Relaxed structures: I4/mmm Sr4P2O(001) on F-43m InSb(110)

4 cells of Sr4P2O(001) on 3 of InSb(110), with [1-10] along [001]; the film is strained by +2.1% and −3.8% in the plane and +0.6% along its normal. The learned potential PET-MAD placed the film on the substrate, for up to three pairs of terminations. DFT then relaxed up to 6 Å on each side of the interface, with the rest of the substrate held and the rest of the film rigid, and the same atoms of each slab alone.

The interface (30 In, 12 O, 24 P, 30 Sb and 48 Sr atoms), relaxed in r2SCAN+rVV10:
144
Lattice="0 6.5275 0 -13.847 0 0 0 0 60.48" pbc="T T F"
Sb -9.231 5.098 7.768
Sb -4.616 5.098 7.768
Sb 0 5.098 7.768
In -11.542 3.734 8.585
In -6.926 3.734 8.585
In -2.311 3.734 8.585
In -13.841 6.472 10.269
In -9.225 6.472 10.269
In -4.609 6.472 10.269
Sb -11.533 1.583 10.363
Sb -6.917 1.583 10.363
Sb -2.302 1.583 10.363
In -11.539 3.264 12.638
In -6.923 3.264 12.638
In -2.308 3.264 12.638
Sb -9.231 4.896 12.638
Sb -4.616 4.896 12.638
Sb 0 4.896 12.638
In -9.231 0 14.946
In -4.616 0 14.946
In 0 0 14.946
Sb -11.539 1.632 14.946
Sb -6.923 1.632 14.946
Sb -2.308 1.632 14.946
In -11.539 3.264 17.253
In -6.923 3.264 17.253
In -2.308 3.264 17.253
Sb -9.231 4.896 17.253
Sb -4.616 4.896 17.253
Sb 0 4.896 17.253
In -9.231 0 19.561
In -4.616 0 19.561
In 0 0 19.561
Sb -11.539 1.632 19.561
Sb -6.923 1.632 19.561
Sb -2.308 1.632 19.561
In -11.539 3.264 21.869
In -6.923 3.264 21.869
In -2.308 3.264 21.869
Sb -9.231 4.896 21.869
Sb -4.616 4.896 21.869
Sb 0 4.896 21.869
In -9.231 0 24.177
In -4.616 0 24.177
In 0 0 24.177
Sb -11.539 1.632 24.177
Sb -6.923 1.632 24.177
Sb -2.308 1.632 24.177
Sb -0.003 4.709 26.315
In -2.509 3.356 26.368
In -11.435 3.203 26.504
In -6.929 3.197 26.538
Sb -9.223 4.921 26.653
Sb -4.723 5.02 26.664
In -13.81 0.478 27.775
Sb -2.154 1.886 28.714
Sb -6.936 1.575 28.815
In -9.46 0.094 29.019
Sb -11.717 1.819 28.963
In -4.331 0.157 29.078
Sr -9.275 3.252 30.7
Sr -0.392 6.508 31.242
Sr -3.506 3.181 31.417
Sr -6.801 6.361 31.558
P -9.921 6.247 31.682
P -3.658 6.349 31.75
P -0.245 3.169 32.044
P -6.763 3.193 32.214
Sr -12.064 1.545 33.84
Sr -12.066 4.737 33.775
O -13.811 6.423 33.757
O -3.42 3.142 34.131
Sr -1.661 4.769 34.145
Sr -8.62 1.533 34.157
Sr -5.164 1.526 34.189
Sr -1.638 1.565 34.197
Sr -8.624 4.749 34.211
Sr -5.167 4.761 34.249
O -6.886 6.414 34.219
O -10.374 3.134 34.332
P -13.809 3.145 36.278
P -6.886 3.145 36.278
P -10.348 6.409 36.278
P -3.424 6.409 36.278
Sr -10.35 3.146 36.912
Sr -3.426 3.146 36.912
Sr -13.811 6.409 36.912
Sr -6.888 6.409 36.912
Sr -13.813 3.145 39.318
Sr -6.889 3.145 39.318
Sr -10.351 6.409 39.318
Sr -3.427 6.409 39.318
P -10.352 3.144 39.953
P -3.428 3.144 39.953
P -13.813 6.408 39.953
P -6.89 6.408 39.953
Sr -12.081 1.513 42.126
Sr -8.618 1.513 42.126
Sr -5.157 1.513 42.126
Sr -1.694 1.513 42.126
O -13.811 3.147 42.126
O -6.887 3.147 42.126
Sr -12.079 4.777 42.126
Sr -8.619 4.777 42.126
Sr -5.156 4.777 42.126
Sr -1.696 4.777 42.126
O -10.349 6.41 42.126
O -3.426 6.41 42.126
P -10.348 3.145 44.301
P -3.424 3.145 44.301
P -13.809 6.409 44.301
P -6.886 6.409 44.301
Sr -13.811 3.146 44.935
Sr -6.888 3.146 44.935
Sr -10.35 6.409 44.935
Sr -3.426 6.409 44.935
Sr -10.351 3.145 47.34
Sr -3.427 3.145 47.34
Sr -13.813 6.409 47.34
Sr -6.889 6.409 47.34
P -13.813 3.144 47.975
P -6.89 3.144 47.975
P -10.352 6.408 47.975
P -3.428 6.408 47.975
Sr -12.077 1.514 50.184
Sr -8.618 1.514 50.186
Sr -5.153 1.514 50.184
Sr -1.695 1.514 50.186
Sr -12.08 4.778 50.186
Sr -8.615 4.777 50.184
Sr -5.157 4.778 50.186
Sr -1.692 4.777 50.184
O -10.345 3.144 50.297
O -3.421 3.144 50.297
O -13.807 6.408 50.297
O -6.883 6.408 50.297
P -13.806 3.141 52.339
P -6.882 3.141 52.339
P -10.344 6.405 52.339
P -3.42 6.405 52.339
Sr -10.353 3.152 52.909
Sr -3.429 3.152 52.909
Sr -13.815 6.415 52.909
Sr -6.891 6.415 52.909

The strained slab of I4/mmm Sr4P2O(001) alone (12 O, 24 P and 48 Sr atoms), relaxed in r2SCAN+rVV10:
84
Lattice="0 6.5275 0 -13.847 0 0 0 0 35.84" pbc="T T F"
Sr -3.383 2.956 7.15
Sr -6.967 6.221 7.15
Sr -0.042 6.222 7.15
Sr -10.307 2.956 7.151
P -6.932 2.959 7.699
P -0.007 2.959 7.699
P -10.335 6.223 7.699
P -3.411 6.222 7.698
O -10.364 2.958 9.709
O -3.44 2.958 9.707
O -13.828 6.222 9.708
O -6.905 6.222 9.708
Sr -12.2 1.427 9.831
Sr -5.276 1.427 9.83
Sr -11.993 4.691 9.83
Sr -5.069 4.691 9.829
Sr -8.733 1.23 9.876
Sr -1.811 1.23 9.875
Sr -8.535 4.494 9.874
Sr -1.611 4.494 9.874
P -13.827 2.953 12.085
P -6.903 2.953 12.085
P -10.365 6.217 12.085
P -3.442 6.217 12.085
Sr -10.367 2.953 12.718
Sr -3.444 2.953 12.718
Sr -13.829 6.217 12.718
Sr -6.905 6.217 12.718
Sr -13.83 2.953 15.124
Sr -6.907 2.953 15.124
Sr -10.368 6.217 15.124
Sr -3.445 6.217 15.124
P -10.369 2.952 15.759
P -3.446 2.952 15.759
P -13.831 6.216 15.759
P -6.907 6.216 15.759
Sr -12.098 1.321 17.932
Sr -8.635 1.321 17.932
Sr -5.175 1.321 17.932
Sr -1.712 1.321 17.932
O -13.828 2.954 17.932
O -6.905 2.954 17.932
Sr -12.097 4.585 17.932
Sr -8.637 4.585 17.932
Sr -5.174 4.585 17.932
Sr -1.713 4.585 17.932
O -10.367 6.218 17.932
O -3.443 6.218 17.932
P -10.365 2.953 20.107
P -3.442 2.953 20.107
P -13.827 6.217 20.107
P -6.903 6.217 20.107
Sr -13.829 2.953 20.741
Sr -6.905 2.953 20.741
Sr -10.367 6.217 20.741
Sr -3.444 6.217 20.741
Sr -10.368 2.953 23.146
Sr -3.445 2.953 23.146
Sr -13.83 6.217 23.146
Sr -6.907 6.217 23.146
P -13.831 2.952 23.781
P -6.907 2.952 23.781
P -10.369 6.216 23.781
P -3.446 6.216 23.781
Sr -12.094 1.321 25.99
Sr -8.636 1.322 25.992
Sr -5.171 1.321 25.99
Sr -1.712 1.322 25.992
Sr -12.098 4.585 25.992
Sr -8.633 4.585 25.99
Sr -5.174 4.585 25.992
Sr -1.709 4.585 25.99
O -10.363 2.952 26.103
O -3.439 2.952 26.103
O -13.824 6.216 26.103
O -6.901 6.216 26.103
P -13.823 2.949 28.145
P -6.9 2.949 28.145
P -10.361 6.212 28.145
P -3.438 6.212 28.145
Sr -10.37 2.959 28.715
Sr -3.447 2.959 28.715
Sr -13.832 6.223 28.715
Sr -6.909 6.223 28.715
